Relaxed structures from a DFT study of an adlayer of CN on Al/Co-terminated CoAl(110)

They can include metastable forms and reference structures, such as a clean host or a free molecule. Learned potentials proposed many of the starting structures, and made any amorphous part.

A slab (Al32C7Co32N7), relaxed in rev-vdW-DF2 with the first 32 atoms held:
78
Lattice="9.8332 0 0 -3.2777 9.2708 0 0 0 22.5" pbc="T T F"
Al 0 0 6
Co 2.458 0 6
Al 4.917 0 6
Co 7.375 0 6
Co -0.819 2.318 6
Al 1.639 2.318 6
Co 4.097 2.318 6
Al 6.555 2.318 6
Al -1.639 4.635 6
Co 0.819 4.635 6
Al 3.278 4.635 6
Co 5.736 4.635 6
Co -2.458 6.953 6
Al 0 6.953 6
Co 2.458 6.953 6
Al 4.917 6.953 6
Co 0.819 1.159 8.007
Al 3.278 1.159 8.007
Co 5.736 1.159 8.007
Al 8.194 1.159 8.007
Al 0 3.477 8.007
Co 2.458 3.477 8.007
Al 4.917 3.477 8.007
Co 7.375 3.477 8.007
Co -0.819 5.794 8.007
Al 1.639 5.794 8.007
Co 4.097 5.794 8.007
Al 6.555 5.794 8.007
Al -1.639 8.112 8.007
Co 0.819 8.112 8.007
Al 3.278 8.112 8.007
Co 5.736 8.112 8.007
Al 1.665 2.36 9.934
Al 3.257 4.626 9.944
Al 4.929 0.001 9.982
Al 9.829 0.002 10.037
Co -0.794 2.296 10.049
Co 4.107 2.333 10.033
Al 6.567 2.313 9.951
Co 5.731 4.613 10.001
Al 8.186 4.622 9.968
Al 4.914 6.932 9.982
Co 2.429 6.962 10.046
Co 4.126 9.24 10.047
Co 2.473 0.017 10.075
Co 0.798 4.667 10.057
Co 7.373 6.946 10.071
Al -0.019 6.982 10.052
Co 5.685 1.222 11.902
Co 1.032 1.354 11.95
Co 7.33 3.466 11.91
Co 4.019 5.696 11.85
Co 2.477 3.533 12.013
Al -1.766 8.187 12.024
Al 8.026 1.233 12.07
Al -0.037 3.47 12.075
Co -0.978 5.551 12.12
Al 6.511 5.682 12.06
Al 1.489 5.88 12.101
Co 5.624 7.817 12.143
Al 3.333 7.994 12.089
Co 0.983 8.276 12.084
Al 3.39 1.184 12.201
Al 4.991 3.428 12.191
C -0.013 0.149 12.836
C -0.254 6.976 12.984
C 5.622 0.196 13.356
N 1.128 2.779 13.45
N 3.808 4.36 13.403
C 8.239 4.449 13.446
C 2.813 5.125 13.363
N 8.743 0.152 13.482
C 2.155 2.062 13.478
N -0.492 8.086 13.516
C 5.74 6.785 13.697
N 2.406 8.356 13.865
N 7.858 3.561 14.165
N 5.919 6.207 14.709

A slab (Al32C8Co32N8), relaxed in rev-vdW-DF2 with the first 32 atoms held:
80
Lattice="9.8332 0 0 -3.2777 9.2708 0 0 0 22.5" pbc="T T F"
Al 0 0 6
Co 2.458 0 6
Al 4.917 0 6
Co 7.375 0 6
Co -0.819 2.318 6
Al 1.639 2.318 6
Co 4.097 2.318 6
Al 6.555 2.318 6
Al -1.639 4.635 6
Co 0.819 4.635 6
Al 3.278 4.635 6
Co 5.736 4.635 6
Co -2.458 6.953 6
Al 0 6.953 6
Co 2.458 6.953 6
Al 4.917 6.953 6
Co 0.819 1.159 8.007
Al 3.278 1.159 8.007
Co 5.736 1.159 8.007
Al 8.194 1.159 8.007
Al 0 3.477 8.007
Co 2.458 3.477 8.007
Al 4.917 3.477 8.007
Co 7.375 3.477 8.007
Co -0.819 5.794 8.007
Al 1.639 5.794 8.007
Co 4.097 5.794 8.007
Al 6.555 5.794 8.007
Al -1.639 8.112 8.007
Co 0.819 8.112 8.007
Al 3.278 8.112 8.007
Co 5.736 8.112 8.007
Al 0.019 0.032 9.931
Co -0.815 2.343 10.022
Al 1.665 2.298 9.972
Al 6.56 2.354 9.99
Co 0.812 4.613 10.022
Al 3.246 4.622 9.985
Al 8.182 4.645 9.972
Co 5.701 4.659 10.046
Al -0.034 6.924 9.96
Al 4.902 6.962 10.031
Co -0.796 9.243 10.029
Al 1.667 9.262 10.034
Co 7.382 0.03 10.057
Co 4.114 2.306 10.056
Co 2.434 6.944 10.069
Co 7.343 6.975 10.051
Co 0.85 1.144 11.904
Al 3.395 1.008 12.025
Al 0.115 3.395 12.033
Co -0.884 5.734 11.973
Al 6.595 5.779 12.026
Co 0.604 7.894 12.044
Al 3.388 8.044 12.008
Co 5.829 8.398 11.975
Al 8.171 1.3 12.126
Co 5.828 1.393 12.058
Co 2.455 3.351 12.102
Al 4.828 3.532 12.074
Co 7.449 3.555 12.065
Co 3.856 5.645 12.065
Al 1.497 5.789 12.061
Al -1.669 8.075 12.165
C 5.026 7.005 12.873
C 1.713 9.052 12.918
C 2.333 2.061 13.445
C 6.36 2.963 13.387
C -1.179 4.203 13.386
C 2.604 4.61 13.404
C 9.416 0.551 13.452
N 5.323 5.943 13.478
C -0.221 7.128 13.522
N -2.742 9.017 13.462
N 2.819 9.203 13.484
N 5.35 2.844 14.036
N 2.429 5.637 14.013
N -0.401 3.89 14.242
N 2.712 1.364 14.332
N -0.787 6.932 14.55

A slab (Al32C8Co32N8), relaxed in rev-vdW-DF2 with the first 32 atoms held:
80
Lattice="9.8332 0 0 -3.2777 9.2708 0 0 0 22.5" pbc="T T F"
Al 0 0 6
Co 2.458 0 6
Al 4.917 0 6
Co 7.375 0 6
Co -0.819 2.318 6
Al 1.639 2.318 6
Co 4.097 2.318 6
Al 6.555 2.318 6
Al -1.639 4.635 6
Co 0.819 4.635 6
Al 3.278 4.635 6
Co 5.736 4.635 6
Co -2.458 6.953 6
Al 0 6.953 6
Co 2.458 6.953 6
Al 4.917 6.953 6
Co 0.819 1.159 8.007
Al 3.278 1.159 8.007
Co 5.736 1.159 8.007
Al 8.194 1.159 8.007
Al 0 3.477 8.007
Co 2.458 3.477 8.007
Al 4.917 3.477 8.007
Co 7.375 3.477 8.007
Co -0.819 5.794 8.007
Al 1.639 5.794 8.007
Co 4.097 5.794 8.007
Al 6.555 5.794 8.007
Al -1.639 8.112 8.007
Co 0.819 8.112 8.007
Al 3.278 8.112 8.007
Co 5.736 8.112 8.007
Co 9.007 2.3 9.943
Al 4.932 0.022 9.969
Co 7.403 0.011 10.026
Al 1.63 2.302 10.017
Al 6.557 2.308 9.97
Al 3.259 4.638 9.98
Co 5.714 4.603 10.04
Al 8.171 4.628 9.989
Co 0.813 4.689 10.018
Al -0.036 6.971 10.04
Co 2.4 6.973 10.031
Al 4.912 6.953 9.96
Al 6.555 9.243 9.991
Co 4.073 2.346 10.06
Co -2.454 6.945 10.12
Co -0.799 9.256 10.104
Al 0.03 3.501 11.848
Co 5.808 1.198 11.927
Co 7.417 3.311 11.927
Co 4.086 5.798 11.852
Al 3.388 1.225 12.039
Al 3.286 8.107 11.997
Co -0.18 1.202 12.059
Co 2.49 3.656 12.084
Al 6.525 5.677 12.078
Al 1.529 5.924 12.058
Co 5.61 8.064 12.06
Al -1.716 8.182 12.115
Co 0.997 8.367 12.191
Al 4.95 3.495 12.32
Co -1.018 5.476 12.261
C 1.231 2.124 12.769
C -0.05 7.193 13.098
N -2.954 8.962 13.333
C 5.214 0.036 13.422
N 2.311 1.997 13.382
C 5.277 6.442 13.402
N 4.25 7.151 13.42
C -1.456 4.191 13.461
C 9.027 0.193 13.592
C 2.336 4.743 13.583
Al 7.609 1.538 13.748
N -1.082 6.908 13.704
N 6.007 0.642 14.133
N 8.069 3.297 14.233
C 5.064 3.465 14.298
N 1.951 5.484 14.424
N 5.169 3.401 15.46

A slab (Al32C8Co32N8), relaxed in rev-vdW-DF2 with the first 32 atoms held:
80
Lattice="9.8332 0 0 -3.2777 9.2708 0 0 0 22.5" pbc="T T F"
Al 0 0 6
Co 2.458 0 6
Al 4.917 0 6
Co 7.375 0 6
Co -0.819 2.318 6
Al 1.639 2.318 6
Co 4.097 2.318 6
Al 6.555 2.318 6
Al -1.639 4.635 6
Co 0.819 4.635 6
Al 3.278 4.635 6
Co 5.736 4.635 6
Co -2.458 6.953 6
Al 0 6.953 6
Co 2.458 6.953 6
Al 4.917 6.953 6
Co 0.819 1.159 8.007
Al 3.278 1.159 8.007
Co 5.736 1.159 8.007
Al 8.194 1.159 8.007
Al 0 3.477 8.007
Co 2.458 3.477 8.007
Al 4.917 3.477 8.007
Co 7.375 3.477 8.007
Co -0.819 5.794 8.007
Al 1.639 5.794 8.007
Co 4.097 5.794 8.007
Al 6.555 5.794 8.007
Al -1.639 8.112 8.007
Co 0.819 8.112 8.007
Al 3.278 8.112 8.007
Co 5.736 8.112 8.007
Al 0.026 0.039 9.93
Al -0.03 6.94 9.947
Co -0.801 2.333 10.017
Al 1.654 2.313 9.979
Al 6.554 2.326 10.008
Co 0.803 4.62 10.019
Al 3.253 4.617 9.994
Co 5.713 4.645 10.037
Al 8.186 4.637 9.955
Al 4.905 6.95 10.039
Co 7.33 6.976 10.04
Co -0.788 9.261 10.037
Al 1.671 9.259 10.033
Co 7.378 0.026 10.064
Co 4.102 2.297 10.058
Co 2.439 6.94 10.068
Co 0.844 1.191 11.925
Co 7.404 3.58 11.92
Co -0.86 5.785 11.873
Al 3.389 8.057 12.003
Co 5.821 8.418 11.96
Al 3.43 1.018 12.062
Co 5.852 1.375 12.147
Co 2.446 3.378 12.089
Al 0.052 3.484 12.129
Al 4.902 3.529 12.081
Co 3.858 5.632 12.076
Al 1.501 5.794 12.064
Al 6.624 5.755 12.081
Co 0.616 7.916 12.052
Al -1.672 8.107 12.1
Al 8.168 1.346 12.162
C 5.022 7.021 12.855
C 1.73 8.953 13.021
C 9.427 0.538 13.446
C 2.253 2.042 13.39
C 2.608 4.614 13.416
C -0.253 7.033 13.414
N -2.736 8.997 13.438
C 8.315 3.655 13.51
N 5.322 5.978 13.488
N 2.82 9.094 13.589
C 5.669 2.438 13.666
N 2.416 5.643 14.02
N -0.563 3.611 14.225
N -0.996 6.589 14.243
N 2.732 1.365 14.251
N 5.371 3.075 14.617

A slab (Al32C9Co32N9), relaxed in rev-vdW-DF2 with the first 32 atoms held:
82
Lattice="9.8332 0 0 -3.2777 9.2708 0 0 0 22.5" pbc="T T F"
Al 0 0 6
Co 2.458 0 6
Al 4.917 0 6
Co 7.375 0 6
Co -0.819 2.318 6
Al 1.639 2.318 6
Co 4.097 2.318 6
Al 6.555 2.318 6
Al -1.639 4.635 6
Co 0.819 4.635 6
Al 3.278 4.635 6
Co 5.736 4.635 6
Co -2.458 6.953 6
Al 0 6.953 6
Co 2.458 6.953 6
Al 4.917 6.953 6
Co 0.819 1.159 8.007
Al 3.278 1.159 8.007
Co 5.736 1.159 8.007
Al 8.194 1.159 8.007
Al 0 3.477 8.007
Co 2.458 3.477 8.007
Al 4.917 3.477 8.007
Co 7.375 3.477 8.007
Co -0.819 5.794 8.007
Al 1.639 5.794 8.007
Co 4.097 5.794 8.007
Al 6.555 5.794 8.007
Al -1.639 8.112 8.007
Co 0.819 8.112 8.007
Al 3.278 8.112 8.007
Co 5.736 8.112 8.007
Al 3.283 4.638 9.939
Co -0.773 9.253 9.949
Al 0.03 0.031 10.017
Al 4.928 0 9.967
Al 1.614 2.306 9.999
Co 4.063 2.296 10.024
Al 6.523 2.324 9.985
Al -1.632 4.631 10.044
Co 7.38 6.932 10.009
Co 2.468 6.953 10.014
Al 4.952 6.953 9.991
Co 4.128 9.261 10.03
Co 8.969 2.362 10.074
Co 0.795 4.636 10.107
Co 5.801 4.638 10.061
Al 0.03 6.941 10.103
Co 5.614 1.186 11.905
Co 2.514 3.516 11.862
Co 4.037 5.773 11.871
Al -1.601 8.082 11.896
Al 8.048 1.142 12.001
Al 4.813 3.562 12.045
Co 5.755 8.033 12.047
Co 0.844 8.446 12.043
Co 2.087 1.116 12.07
Al 0.035 3.375 12.134
Al 6.661 5.772 12.146
Al 3.374 8.037 12.056
Co 7.104 3.267 12.23
Al 1.693 5.832 12.163
C 0.556 0.34 12.714
Co -0.543 6.336 12.928
C -1.537 4.791 13.234
N 9.28 0.493 13.252
C 1.456 2.679 13.288
C 6.067 2.339 13.447
C 4.041 4.991 13.544
C 1.943 8.349 13.506
N 2.588 2.266 13.622
N 8.517 3.623 13.583
C 5.948 7.114 13.652
Al 3.731 0.787 13.986
C 0.812 5.635 14.1
C -0.664 7.727 14.094
N 5.334 1.782 14.244
N 2.886 8.196 14.23
N 4.154 4.45 14.59
N 6.308 6.591 14.647
N -0.506 8.654 14.841
N 1.314 5.25 15.091

A slab (Al32C9Co32N9), relaxed in rev-vdW-DF2 with the first 32 atoms held:
82
Lattice="9.8332 0 0 -3.2777 9.2708 0 0 0 22.5" pbc="T T F"
Al 0 0 6
Co 2.458 0 6
Al 4.917 0 6
Co 7.375 0 6
Co -0.819 2.318 6
Al 1.639 2.318 6
Co 4.097 2.318 6
Al 6.555 2.318 6
Al -1.639 4.635 6
Co 0.819 4.635 6
Al 3.278 4.635 6
Co 5.736 4.635 6
Co -2.458 6.953 6
Al 0 6.953 6
Co 2.458 6.953 6
Al 4.917 6.953 6
Co 0.819 1.159 8.007
Al 3.278 1.159 8.007
Co 5.736 1.159 8.007
Al 8.194 1.159 8.007
Al 0 3.477 8.007
Co 2.458 3.477 8.007
Al 4.917 3.477 8.007
Co 7.375 3.477 8.007
Co -0.819 5.794 8.007
Al 1.639 5.794 8.007
Co 4.097 5.794 8.007
Al 6.555 5.794 8.007
Al -1.639 8.112 8.007
Co 0.819 8.112 8.007
Al 3.278 8.112 8.007
Co 5.736 8.112 8.007
Al 3.259 4.614 9.931
Al 0.022 0.04 9.998
Co 2.479 0.008 10.041
Al 1.625 2.298 9.954
Co 4.093 2.307 9.97
Al 6.533 2.312 9.986
Co 5.767 4.635 10.02
Co -2.441 6.939 10.027
Co 2.467 6.93 10.015
Al 4.933 6.943 9.953
Al 0.015 6.972 10.032
Al 1.624 9.258 10.012
Co 4.118 9.269 10.009
Co 8.986 2.348 10.091
Al -1.643 4.646 10.069
Co 0.796 4.664 10.097
Co 2.488 3.365 11.806
Co 4.01 5.735 11.833
Co 5.726 1.08 11.926
Co 5.732 8.105 11.891
Al 4.798 3.476 12.008
Al 3.407 8.035 12.019
Al -1.704 8.211 12.004
Al 8.154 1.098 12.123
Co 0.871 1.173 12.108
Co 7.148 3.216 12.142
Al 0.077 3.465 12.109
Al 6.385 5.86 12.129
Co -0.644 6.005 12.127
Co 1.021 8.109 12.129
Al 1.794 5.703 12.651
C 7.728 4.932 13.158
C 2.474 2.037 13.251
N 1.437 2.763 13.329
N -1.162 4.165 13.322
C 6.194 2.329 13.395
C -0.421 7.257 13.373
C 4.267 5.049 13.521
C -0.218 0.915 13.589
C 6.076 7.498 13.608
Al 3.803 0.691 13.672
C 2.115 8.112 13.68
N -0.544 8.359 13.929
N 5.358 1.693 14.025
N 8.739 1.056 14.377
N 4.465 4.464 14.531
C 1.384 5.321 14.533
N 6.364 7.085 14.675
N 2.638 8.185 14.742
N 0.989 5.076 15.603

A slab (Al32C9Co32N9), relaxed in rev-vdW-DF2 with the first 32 atoms held:
82
Lattice="9.8332 0 0 -3.2777 9.2708 0 0 0 22.5" pbc="T T F"
Al 0 0 6
Co 2.458 0 6
Al 4.917 0 6
Co 7.375 0 6
Co -0.819 2.318 6
Al 1.639 2.318 6
Co 4.097 2.318 6
Al 6.555 2.318 6
Al -1.639 4.635 6
Co 0.819 4.635 6
Al 3.278 4.635 6
Co 5.736 4.635 6
Co -2.458 6.953 6
Al 0 6.953 6
Co 2.458 6.953 6
Al 4.917 6.953 6
Co 0.819 1.159 8.007
Al 3.278 1.159 8.007
Co 5.736 1.159 8.007
Al 8.194 1.159 8.007
Al 0 3.477 8.007
Co 2.458 3.477 8.007
Al 4.917 3.477 8.007
Co 7.375 3.477 8.007
Co -0.819 5.794 8.007
Al 1.639 5.794 8.007
Co 4.097 5.794 8.007
Al 6.555 5.794 8.007
Al -1.639 8.112 8.007
Co 0.819 8.112 8.007
Al 3.278 8.112 8.007
Co 5.736 8.112 8.007
Al 3.282 4.638 9.939
Co -0.773 9.252 9.949
Al 0.03 0.031 10.017
Al 4.928 0 9.967
Al 1.614 2.306 10
Co 4.063 2.296 10.024
Al 6.523 2.324 9.986
Al -1.632 4.63 10.043
Co 7.38 6.931 10.008
Co 2.468 6.952 10.014
Al 4.952 6.952 9.991
Co 4.128 9.26 10.03
Co 8.969 2.361 10.074
Co 0.795 4.636 10.107
Co 5.801 4.638 10.061
Al 0.03 6.941 10.102
Co 5.613 1.186 11.906
Co 2.514 3.516 11.864
Co 4.037 5.771 11.871
Al -1.601 8.08 11.897
Al 8.048 1.141 12.002
Al 4.814 3.561 12.044
Co 5.756 8.031 12.046
Co 0.843 8.447 12.043
Co 2.085 1.115 12.07
Al 0.033 3.377 12.133
Al 6.665 5.77 12.147
Al 3.376 8.035 12.056
Co 7.104 3.266 12.23
Al 1.693 5.832 12.163
C 0.556 0.336 12.714
Co -0.542 6.335 12.931
C -1.533 4.788 13.236
N 9.279 0.49 13.253
C 1.452 2.678 13.285
C 6.066 2.339 13.446
C 4.037 4.987 13.544
C 1.944 8.355 13.504
N 2.584 2.266 13.621
N 8.514 3.619 13.588
C 5.944 7.108 13.649
Al 3.728 0.789 13.987
C 0.815 5.639 14.104
C -0.662 7.727 14.094
N 5.332 1.785 14.244
N 2.892 8.201 14.222
N 4.148 4.449 14.59
N 6.307 6.579 14.64
N -0.505 8.655 14.841
N 1.32 5.259 15.095

A slab (Al32C9Co32N9), relaxed in rev-vdW-DF2 with the first 32 atoms held:
82
Lattice="9.8332 0 0 -3.2777 9.2708 0 0 0 22.5" pbc="T T F"
Al 0 0 6
Co 2.458 0 6
Al 4.917 0 6
Co 7.375 0 6
Co -0.819 2.318 6
Al 1.639 2.318 6
Co 4.097 2.318 6
Al 6.555 2.318 6
Al -1.639 4.635 6
Co 0.819 4.635 6
Al 3.278 4.635 6
Co 5.736 4.635 6
Co -2.458 6.953 6
Al 0 6.953 6
Co 2.458 6.953 6
Al 4.917 6.953 6
Co 0.819 1.159 8.007
Al 3.278 1.159 8.007
Co 5.736 1.159 8.007
Al 8.194 1.159 8.007
Al 0 3.477 8.007
Co 2.458 3.477 8.007
Al 4.917 3.477 8.007
Co 7.375 3.477 8.007
Co -0.819 5.794 8.007
Al 1.639 5.794 8.007
Co 4.097 5.794 8.007
Al 6.555 5.794 8.007
Al -1.639 8.112 8.007
Co 0.819 8.112 8.007
Al 3.278 8.112 8.007
Co 5.736 8.112 8.007
Al 3.293 4.655 9.946
Al 0.01 0.014 9.976
Al 4.94 0.012 9.958
Co 7.408 0.006 10.002
Al 1.605 2.251 10.05
Co 4.037 2.298 10.043
Al 6.504 2.327 9.994
Co 8.959 2.361 10.023
Co 0.812 4.628 10.026
Co 2.465 6.95 10.009
Al 4.949 6.954 9.995
Co -0.741 9.256 9.979
Co 5.776 4.641 10.093
Al 8.185 4.637 10.054
Al 0.02 6.914 10.091
Co -2.437 6.95 10.06
Co 2.372 3.585 11.845
Co 5.593 1.168 11.925
Co 4.032 5.826 11.913
Al -1.562 8.159 11.944
Al 8.081 1.153 11.993
Al 0.068 3.409 12.032
Al 3.347 8.103 11.997
Co 5.723 8.101 12.014
Co 0.944 8.288 11.988
Al 4.708 3.543 12.109
Co 2.618 1.107 12.18
Co 7.066 3.27 12.192
Al 1.648 5.839 12.187
Al 6.604 5.821 12.206
C 0.969 0.735 12.712
Co -0.661 6.307 12.905
N -0.213 0.755 13.028
C -1.605 4.724 13.146
C 2.588 2.762 13.397
N -1.234 3.56 13.443
C 6.089 2.326 13.463
C 4.256 5.129 13.609
C 1.834 8.271 13.575
C 5.944 7.383 13.701
C 0.678 5.607 14.075
C -0.841 7.653 14.165
N 2.831 1.963 14.277
N 5.491 1.77 14.354
Al 3.998 0.553 14.617
N 4.461 4.583 14.637
N 2.093 8.394 14.746
N 6.216 7.044 14.797
N 1.288 5.205 14.998
N -0.63 8.496 14.978

A slab (Al32C11Co32N11), relaxed in rev-vdW-DF2 with the first 32 atoms held:
86
Lattice="9.8332 0 0 -3.2777 9.2708 0 0 0 22.5" pbc="T T F"
Al 0 0 6
Co 2.458 0 6
Al 4.917 0 6
Co 7.375 0 6
Co -0.819 2.318 6
Al 1.639 2.318 6
Co 4.097 2.318 6
Al 6.555 2.318 6
Al -1.639 4.635 6
Co 0.819 4.635 6
Al 3.278 4.635 6
Co 5.736 4.635 6
Co -2.458 6.953 6
Al 0 6.953 6
Co 2.458 6.953 6
Al 4.917 6.953 6
Co 0.819 1.159 8.007
Al 3.278 1.159 8.007
Co 5.736 1.159 8.007
Al 8.194 1.159 8.007
Al 0 3.477 8.007
Co 2.458 3.477 8.007
Al 4.917 3.477 8.007
Co 7.375 3.477 8.007
Co -0.819 5.794 8.007
Al 1.639 5.794 8.007
Co 4.097 5.794 8.007
Al 6.555 5.794 8.007
Al -1.639 8.112 8.007
Co 0.819 8.112 8.007
Al 3.278 8.112 8.007
Co 5.736 8.112 8.007
Al -0.002 0.013 9.918
Al 3.282 4.623 9.906
Al 1.646 2.32 9.959
Al 6.536 2.301 9.972
Co 8.999 2.323 10.008
Al -1.617 4.647 9.955
Co 5.742 4.626 10.016
Al 0.001 6.955 10.032
Al 4.924 6.961 10.029
Al 1.619 9.267 10.009
Co 7.345 0.015 10.07
Co 4.117 2.299 10.067
Co 0.811 4.655 10.056
Co -2.423 6.955 10.08
Co 2.431 6.965 10.084
Co -0.811 9.259 10.083
Co 7.417 3.441 11.839
Co 0.795 1.161 11.892
Co 2.505 3.514 11.873
Co 3.972 5.627 11.867
Co 5.831 8.336 11.901
Co 5.697 1.154 11.984
Al -0.003 3.414 12.045
Al 6.712 5.642 12.03
Al 3.239 1.19 12.15
Co -0.755 5.701 12.067
Co 0.743 8.15 12.08
Al 3.171 8.181 12.111
Al 8.089 1.286 12.235
Al 1.573 5.817 12.22
Al -1.622 8.029 12.249
Al 5.086 3.441 12.263
C 5.435 6.595 13.027
N 4.443 7.299 13.092
C 1.669 2.326 13.246
N 3.919 4.342 13.448
C 2.816 4.871 13.407
C -2.837 9.049 13.399
N 6.681 0.493 13.515
N 9.337 0.568 13.454
N 4.619 1.842 13.452
N -1.736 6.437 13.53
N 1.749 7.409 13.524
C 7.005 3.636 13.616
C -0.033 4.856 13.6
C -0.097 8.797 13.635
N 1.724 2.327 14.438
C -2.144 6.638 14.645
C 2.076 7.126 14.65
C 6.846 0.365 14.7
C 4.514 1.961 14.655
N 6.698 3.779 14.746
N 0.128 4.476 14.704
N -0.364 9.017 14.76

A slab (Al32C11Co32N11), relaxed in rev-vdW-DF2 with the first 32 atoms held:
86
Lattice="9.8332 0 0 -3.2777 9.2708 0 0 0 22.5" pbc="T T F"
Al 0 0 6
Co 2.458 0 6
Al 4.917 0 6
Co 7.375 0 6
Co -0.819 2.318 6
Al 1.639 2.318 6
Co 4.097 2.318 6
Al 6.555 2.318 6
Al -1.639 4.635 6
Co 0.819 4.635 6
Al 3.278 4.635 6
Co 5.736 4.635 6
Co -2.458 6.953 6
Al 0 6.953 6
Co 2.458 6.953 6
Al 4.917 6.953 6
Co 0.819 1.159 8.007
Al 3.278 1.159 8.007
Co 5.736 1.159 8.007
Al 8.194 1.159 8.007
Al 0 3.477 8.007
Co 2.458 3.477 8.007
Al 4.917 3.477 8.007
Co 7.375 3.477 8.007
Co -0.819 5.794 8.007
Al 1.639 5.794 8.007
Co 4.097 5.794 8.007
Al 6.555 5.794 8.007
Al -1.639 8.112 8.007
Co 0.819 8.112 8.007
Al 3.278 8.112 8.007
Co 5.736 8.112 8.007
Al 0 0.007 9.929
Al 3.276 4.622 9.91
Al 4.901 0.004 10.009
Al 1.639 2.322 9.973
Al 6.542 2.302 9.97
Co 9.008 2.327 9.997
Al -1.619 4.648 9.96
Co 5.736 4.624 10.022
Al -0.002 6.962 10.03
Al 4.919 6.953 10.021
Co 2.465 0 10.064
Co 7.351 0.012 10.059
Co 4.115 2.301 10.068
Co 0.808 4.655 10.067
Co -2.426 6.945 10.056
Co 2.428 6.969 10.091
Co 7.432 3.432 11.839
Co 0.749 1.129 11.949
Co 2.49 3.538 11.871
Co 3.941 5.639 11.878
Co 5.836 8.287 11.892
Co 5.737 1.168 11.976
Al 6.707 5.649 12.048
Al 3.232 1.223 12.143
Al -0.006 3.417 12.085
Co -0.766 5.736 12.055
Co 0.734 8.176 12.059
Al 3.176 8.198 12.119
Al 8.193 1.228 12.161
Al -1.679 8.087 12.176
Al 5.075 3.432 12.251
Al 1.552 5.858 12.267
C 5.404 6.579 13.029
N 4.42 7.296 13.112
C 1.587 2.28 13.278
C -0.016 0.124 13.424
N 3.868 4.293 13.403
C 2.797 4.893 13.422
N 6.87 0.605 13.477
N 4.635 1.788 13.457
N -1.782 6.555 13.488
N 1.747 7.518 13.545
C 6.956 3.71 13.591
C -0.069 4.908 13.606
C -0.216 8.815 13.553
N 1.785 2.438 14.442
C -2.139 6.653 14.64
N 6.346 9.208 14.582
C 6.962 0.54 14.682
C 4.564 1.866 14.665
N 6.607 3.911 14.7
N 0.073 4.516 14.708
C 2.054 7.306 14.691
N -0.564 9.039 14.656

A slab (Al32C11Co32N11), relaxed in rev-vdW-DF2 with the first 32 atoms held:
86
Lattice="9.8332 0 0 -3.2777 9.2708 0 0 0 22.5" pbc="T T F"
Al 0 0 6
Co 2.458 0 6
Al 4.917 0 6
Co 7.375 0 6
Co -0.819 2.318 6
Al 1.639 2.318 6
Co 4.097 2.318 6
Al 6.555 2.318 6
Al -1.639 4.635 6
Co 0.819 4.635 6
Al 3.278 4.635 6
Co 5.736 4.635 6
Co -2.458 6.953 6
Al 0 6.953 6
Co 2.458 6.953 6
Al 4.917 6.953 6
Co 0.819 1.159 8.007
Al 3.278 1.159 8.007
Co 5.736 1.159 8.007
Al 8.194 1.159 8.007
Al 0 3.477 8.007
Co 2.458 3.477 8.007
Al 4.917 3.477 8.007
Co 7.375 3.477 8.007
Co -0.819 5.794 8.007
Al 1.639 5.794 8.007
Co 4.097 5.794 8.007
Al 6.555 5.794 8.007
Al -1.639 8.112 8.007
Co 0.819 8.112 8.007
Al 3.278 8.112 8.007
Co 5.736 8.112 8.007
Al 0 0.011 9.916
Al 3.275 4.626 9.905
Al 4.897 -0.001 10.007
Al 1.644 2.32 9.958
Al 6.535 2.305 9.976
Co 9 2.324 10.012
Al -1.62 4.648 9.955
Co 5.738 4.633 10.02
Al -0.003 6.954 10.03
Al 4.918 6.967 10.032
Co 7.349 0.02 10.07
Co 4.116 2.302 10.069
Co 0.808 4.652 10.057
Co -2.427 6.95 10.077
Co 2.424 6.965 10.079
Co -0.809 9.255 10.077
Co 7.409 3.456 11.841
Co 0.793 1.155 11.888
Co 2.501 3.511 11.874
Co 3.997 5.599 11.866
Co 5.854 8.344 11.905
Co 5.691 1.153 11.993
Al 6.693 5.669 12.037
Al 3.233 1.195 12.143
Al -0.011 3.411 12.059
Co -0.76 5.699 12.057
Co 0.746 8.149 12.077
Al 3.168 8.191 12.094
Al 1.576 5.826 12.21
Al -1.611 8.033 12.235
Al 8.077 1.297 12.254
Al 5.083 3.433 12.277
N 5.464 6.531 13.084
C 4.488 7.255 13.059
C 1.633 2.346 13.247
C 9.393 0.51 13.436
N 3.892 4.32 13.449
C 2.808 4.885 13.396
N -2.778 8.99 13.393
N 6.652 0.499 13.527
N 4.603 1.838 13.46
N -1.771 6.45 13.51
N 1.727 7.41 13.53
C 6.996 3.642 13.62
C -0.037 4.872 13.598
C -0.102 8.801 13.623
N 1.691 2.316 14.438
C 2.092 7.131 14.644
C 6.878 0.35 14.698
C 4.487 1.967 14.661
N 6.684 3.778 14.749
N 0.123 4.498 14.704
C -2.097 6.602 14.662
N -0.387 9.022 14.743
